Relaxed structures from a DFT study of one H2S molecule on free-standing graphene with a six-atom hole (one ring) whose 6 rim atoms each carry one H

They can include metastable forms, forms that only their symmetry keeps from distorting, and reference structures, such as a clean host or a free molecule. Many lattices were held, and may come from another functional. Learned potentials proposed many of the starting structures, and made any amorphous part.

A sheet (66 C, 8 H and 1 S atoms), relaxed in r2SCAN+rVV10:
75
Lattice="14.7365 0 0 -7.3683 12.7622 0 0 0 14" pbc="T T F"
H 1.57 0.911 5.731
C -4.898 9.931 5.745
C 7.368 9.872 5.747
H 7.366 10.949 5.697
C -4.864 11.318 5.714
H -5.796 11.856 5.675
C 3.688 0.724 5.772
C 6.146 0.71 5.832
C 2.504 1.448 5.769
C 4.918 1.424 5.814
C 2.47 2.834 5.821
C 4.914 2.839 5.834
C 3.691 3.549 5.838
C 7.369 5.668 5.848
C -2.457 7.09 5.845
C 4.909 7.087 5.847
C 7.369 7.09 5.827
C 9.828 7.087 5.827
C -3.682 7.795 5.82
C -1.225 7.802 5.844
C 3.682 7.796 5.848
C 6.141 7.794 5.829
C 8.596 7.794 5.806
C -3.677 9.216 5.789
C -1.223 9.216 5.832
C 6.15 9.209 5.806
C 8.587 9.208 5.759
C -2.454 9.927 5.803
C 0 9.924 5.846
C 4.899 9.932 5.843
C -2.45 11.342 5.793
C 0.001 11.348 5.848
C -3.68 12.041 5.752
C -1.222 12.055 5.825
C 8.592 0.71 5.876
C 11.05 0.724 5.915
C 7.369 1.417 5.859
C 9.82 1.424 5.897
C 12.234 1.447 5.935
H 0.001 1.814 5.918
C 7.369 2.841 5.862
C 9.823 2.838 5.892
C 12.268 2.833 5.917
C 0.001 2.892 5.891
C 6.146 3.549 5.851
C 8.592 3.549 5.873
C 11.047 3.549 5.897
C -1.217 3.556 5.902
C 1.218 3.556 5.855
C -1.227 4.971 5.879
C 1.228 4.971 5.857
C 3.687 4.97 5.85
C 6.144 4.963 5.852
C 8.594 4.963 5.86
C 11.051 4.969 5.875
C -2.459 5.678 5.869
C 0 5.676 5.865
C 2.459 5.678 5.851
C 4.911 5.675 5.851
C 9.827 5.675 5.856
C 0 7.097 5.855
C 2.458 7.091 5.852
C 1.225 7.803 5.853
C 1.224 9.216 5.855
C 3.678 9.216 5.851
C 2.455 9.927 5.863
C 2.452 11.342 5.877
C 4.866 11.318 5.878
H 5.8 11.857 5.898
C 3.682 12.041 5.896
C 1.223 12.056 5.87
H 13.167 0.908 5.97
H 1.463 0.133 8.292
H 7.715 11.315 8.272
S -7.223 12.642 8.325

A sheet (66 C, 8 H and 1 S atoms), relaxed in r2SCAN+rVV10:
75
Lattice="14.7365 0 0 -7.3683 12.7622 0 0 0 14" pbc="T T F"
S 0.151 -0.001 5.697
H 0.764 1.193 5.66
H -6.046 12.106 5.759
C 11.035 0.73 8.124
H 13.153 0.914 8.092
C 9.805 1.43 8.145
C 12.22 1.453 8.122
C 12.253 2.839 8.15
C 3.663 9.222 8.148
C 2.44 9.933 8.148
C 4.884 9.938 8.138
C 2.437 11.348 8.14
C 4.851 11.324 8.116
H 5.784 11.863 8.087
C 3.667 12.047 8.121
C 6.132 0.716 8.201
C 8.577 0.716 8.158
C 4.904 1.43 8.225
C 7.354 1.424 8.178
H -0.015 1.821 8.224
C 2.455 2.84 8.241
C 4.9 2.845 8.21
C 7.354 2.848 8.178
C 9.809 2.845 8.155
C -0.014 2.899 8.208
C -1.232 3.562 8.174
C 1.204 3.562 8.217
C 3.677 3.556 8.213
C 6.131 3.556 8.189
C 8.577 3.556 8.167
C 11.032 3.555 8.157
C -1.242 4.977 8.171
C 1.213 4.978 8.192
C 3.672 4.976 8.191
C 6.129 4.969 8.18
C 8.579 4.969 8.173
C 11.036 4.976 8.167
C -2.474 5.684 8.168
C -0.014 5.682 8.178
C 2.445 5.684 8.185
C 4.896 5.681 8.179
C 7.354 5.675 8.175
C 9.812 5.681 8.174
C -2.472 7.097 8.175
C -0.014 7.104 8.172
C 2.444 7.097 8.17
C 4.895 7.094 8.166
C 7.354 7.096 8.177
C 9.813 7.094 8.185
C -3.696 7.802 8.186
C -1.239 7.809 8.174
C 1.21 7.809 8.167
C 3.668 7.802 8.161
C 6.127 7.801 8.167
C 8.581 7.8 8.19
C -3.692 9.222 8.206
C -1.237 9.222 8.181
C 1.209 9.222 8.16
C 6.136 9.216 8.16
C 8.572 9.215 8.208
C -4.913 9.937 8.236
C -2.469 9.933 8.203
C -0.014 9.93 8.171
C 7.354 9.88 8.185
H 7.354 10.958 8.181
C -2.464 11.348 8.219
C -0.014 11.354 8.174
C -1.237 12.062 8.198
C 1.209 12.062 8.156
C 3.674 0.73 8.263
H 1.557 0.915 8.311
C 2.49 1.454 8.28
C -4.878 11.324 8.286
H -5.811 11.861 8.34
C -3.694 12.047 8.263

A sheet (66 C, 8 H and 1 S atoms), relaxed in r2SCAN+rVV10:
75
Lattice="14.7365 0 0 -7.3683 12.7622 0 0 0 14" pbc="T T F"
C 8.587 9.212 5.747
C -4.898 9.935 5.747
C 7.368 9.875 5.727
H 7.368 10.952 5.683
C -4.863 11.322 5.724
H -5.796 11.86 5.672
C 3.688 0.728 5.806
C 6.146 0.714 5.835
H 1.569 0.912 5.825
C 4.918 1.428 5.828
C 7.369 1.421 5.849
C 2.503 1.451 5.827
C 4.914 2.842 5.843
C 6.145 3.553 5.847
C 6.144 4.967 5.843
C 8.594 4.966 5.846
C 4.91 5.678 5.844
C 7.369 5.672 5.834
C 9.827 5.678 5.845
C -2.458 7.094 5.846
C 4.909 7.091 5.831
C 7.369 7.093 5.81
C 9.828 7.091 5.818
C -3.682 7.799 5.819
C -1.225 7.806 5.848
C 3.682 7.8 5.836
C 6.141 7.797 5.807
C 8.596 7.797 5.793
C -3.677 9.22 5.794
C -1.223 9.22 5.836
C 1.224 9.22 5.849
C 3.678 9.22 5.829
C 6.15 9.213 5.775
C -2.454 9.931 5.812
C 0 9.928 5.845
C 2.455 9.931 5.845
C 4.899 9.936 5.805
C -2.45 11.345 5.809
C 4.865 11.323 5.821
C 0 11.352 5.845
H 5.798 11.862 5.812
C -3.68 12.045 5.776
C -1.222 12.059 5.832
C 8.591 0.714 5.859
C 11.05 0.728 5.882
H 13.167 0.912 5.943
C 9.82 1.428 5.872
C 12.234 1.451 5.911
H 0 1.819 5.942
C 2.469 2.837 5.858
C 7.369 2.845 5.851
C 9.823 2.842 5.873
C 12.268 2.837 5.906
C 0 2.896 5.911
C -1.218 3.56 5.907
C 1.218 3.56 5.884
C 3.69 3.553 5.853
C 8.592 3.553 5.858
C 11.047 3.553 5.883
C -1.227 4.975 5.885
C 1.227 4.975 5.874
C 3.686 4.973 5.855
C 11.051 4.973 5.867
C -2.459 5.682 5.868
C 0 5.68 5.875
C 2.459 5.682 5.86
C 0 7.101 5.86
C 2.458 7.094 5.851
C 1.225 7.806 5.854
C 2.451 11.346 5.854
C 3.681 12.045 5.856
C 1.223 12.06 5.856
H 6.962 11.37 8.313
H -6.014 12.164 8.281
S -7.277 12.615 8.328

A sheet (66 C, 8 H and 1 S atoms), relaxed in r2SCAN+rVV10:
75
Lattice="14.7365 0 0 -7.3683 12.7622 0 0 0 14" pbc="T T F"
H 1.303 0.541 5.656
S -7.231 12.64 5.672
H -6.611 11.456 5.793
H 13.139 0.926 8.039
C 8.564 0.728 8.142
C 11.022 0.742 8.102
C 9.792 1.442 8.122
C 12.206 1.465 8.078
H -0.026 1.832 8.092
C -0.027 2.91 8.118
C 9.796 2.857 8.127
C 12.24 2.851 8.096
C -1.245 3.574 8.109
C 8.564 3.568 8.145
C 11.019 3.567 8.12
C -1.254 4.989 8.131
C 11.023 4.988 8.14
C -2.487 5.696 8.143
C -0.027 5.694 8.144
C 4.838 11.337 8.138
C 2.424 11.36 8.139
H 5.772 11.875 8.117
C 1.196 12.074 8.146
C 3.654 12.059 8.121
C 3.661 0.743 8.238
C 6.119 0.728 8.182
C 4.89 1.442 8.198
C 7.341 1.436 8.158
C 2.476 1.466 8.238
C 2.442 2.852 8.187
C 4.887 2.857 8.179
C 7.341 2.86 8.156
C 1.19 3.574 8.153
C 3.663 3.568 8.173
C 6.118 3.568 8.164
C 1.2 4.99 8.152
C 3.659 4.988 8.161
C 6.116 4.981 8.163
C 8.566 4.981 8.157
C 2.432 5.696 8.159
C 4.883 5.693 8.163
C 7.341 5.686 8.167
C 9.799 5.693 8.159
C -2.485 7.109 8.165
C -0.027 7.115 8.154
C 2.43 7.109 8.159
C 4.882 7.106 8.167
C 7.341 7.108 8.186
C 9.8 7.105 8.186
C -3.709 7.814 8.189
C -1.252 7.821 8.165
C 1.197 7.821 8.157
C 3.654 7.814 8.165
C 6.114 7.812 8.184
C 8.568 7.812 8.206
C -3.705 9.234 8.219
C -1.25 9.234 8.178
C 1.196 9.234 8.157
C 3.65 9.235 8.163
C 6.122 9.227 8.205
C -2.482 9.945 8.206
C -0.027 9.942 8.166
C 2.427 9.945 8.152
C 4.871 9.95 8.171
C -2.478 11.36 8.216
C -0.027 11.366 8.166
C -1.25 12.074 8.187
H 1.543 0.928 8.274
C 8.559 9.227 8.25
C -4.926 9.949 8.263
C 7.34 9.89 8.259
H 7.338 10.968 8.301
C -4.891 11.336 8.297
H -5.823 11.875 8.344
C -3.707 12.06 8.257
